Relaxed structures: In0.0625Ga0.9375N/Al0.3125Ga0.6875N on GaN(10−10)

Each layer is strained to the substrate's lattice, and an alloy is one quasirandom cell.

A superlattice of the two layers (Al10Ga52In2N64), relaxed in r2SCAN:
128
Lattice="10.362 0 0 0 6.364 0 0 0 22.0199" pbc="T T T"
N 0.613 1.701 0.803
N 0.615 4.663 0.801
Ga 3.912 1.607 0.938
N 5.86 1.603 0.943
Ga 9.044 1.612 0.936
Ga 3.912 4.757 0.931
N 5.86 4.761 0.941
Ga 9.045 4.752 0.935
In 1.294 0 1.825
Ga 1.286 3.182 1.832
N 3.247 3.183 1.878
Ga 6.477 3.182 1.889
N 8.419 3.182 1.893
N 3.407 6.363 1.879
Ga 6.476 6.363 1.87
N 8.447 6.363 1.873
Ga 3.923 0 3.74
N 5.868 0 3.729
Ga 9.038 0 3.74
N 0.669 3.182 3.698
Ga 3.875 3.182 3.725
N 5.827 3.182 3.726
Ga 9.072 3.182 3.725
N 0.609 0 3.805
Ga 1.291 1.586 4.653
N 3.252 1.588 4.663
Ga 6.479 1.598 4.652
N 8.419 1.601 4.652
Ga 1.291 4.778 4.652
N 3.251 4.776 4.661
Ga 6.479 4.766 4.651
N 8.419 4.762 4.651
N 0.606 4.857 6.449
N 0.607 1.507 6.451
Ga 3.924 1.581 6.502
N 5.868 1.587 6.5
Ga 9.039 1.579 6.496
Ga 3.924 4.784 6.496
N 5.868 4.777 6.499
Ga 9.039 4.785 6.494
Ga 6.48 0 7.438
N 8.419 0 7.443
N 3.411 3.185 7.449
Ga 6.48 3.183 7.443
N 8.447 3.182 7.446
Ga 1.29 6.363 7.424
N 3.25 6.361 7.431
In 1.298 3.183 7.492
N 5.827 0.001 9.271
Ga 3.926 3.188 9.314
N 5.872 3.183 9.303
Ga 9.031 3.185 9.318
N 0.667 6.361 9.286
Ga 3.876 6.36 9.28
Ga 9.069 6.362 9.275
N 0.602 3.186 9.48
N 3.245 1.592 10.2
Ga 6.475 1.576 10.214
N 8.423 1.575 10.21
Ga 6.465 4.79 10.223
N 8.413 4.79 10.213
Ga 1.289 1.57 10.271
Ga 1.3 4.796 10.277
N 3.266 4.775 10.251
Ga 3.879 1.581 12.04
Ga 9.06 1.576 12.047
Al 3.877 4.785 12.044
Ga 9.061 4.788 12.046
N 0.665 1.538 12.116
N 5.842 1.55 12.061
N 0.657 4.827 12.115
N 5.785 4.816 12.063
N 3.26 3.217 12.913
Ga 6.457 3.188 12.936
N 8.423 3.184 12.937
N 3.2 6.329 12.923
Ga 1.295 3.185 12.971
Al 1.299 6.362 13
Al 6.45 6.359 12.951
N 8.354 6.362 12.952
N 5.826 0 14.734
N 0.702 0.002 14.799
Ga 3.86 0 14.767
Ga 9.079 0.001 14.762
N 0.689 3.179 14.83
Ga 3.857 3.181 14.772
N 5.814 3.183 14.769
Ga 9.079 3.18 14.769
Al 1.292 1.588 15.684
N 3.202 1.588 15.707
Ga 6.458 1.589 15.677
N 8.418 1.589 15.668
Al 1.28 4.775 15.682
N 3.181 4.775 15.669
Ga 6.468 4.775 15.671
N 8.428 4.775 15.667
N 0.672 1.625 17.471
Al 3.865 1.598 17.484
N 5.778 1.627 17.513
Ga 9.068 1.599 17.495
N 0.678 4.739 17.476
N 5.836 4.738 17.514
Ga 3.87 4.766 17.491
Ga 9.066 4.764 17.499
Ga 1.295 0.003 18.386
N 3.261 0.037 18.37
Ga 6.453 0.006 18.398
N 8.424 0.002 18.398
N 3.199 3.143 18.362
Al 1.295 3.178 18.365
Al 6.446 3.175 18.391
N 8.355 3.178 18.39
Ga 3.854 0.004 20.228
N 5.811 0 20.234
Ga 9.081 0 20.229
N 0.699 3.181 20.152
Ga 3.856 3.176 20.204
N 5.821 3.181 20.173
Ga 9.081 3.181 20.2
N 0.692 0 20.253
Al 1.276 1.62 21.078
N 3.182 1.596 21.141
Ga 6.47 1.601 21.119
N 8.42 1.597 21.119
Al 1.276 4.743 21.075
N 3.184 4.766 21.129
Ga 6.47 4.762 21.116
N 8.42 4.766 21.117
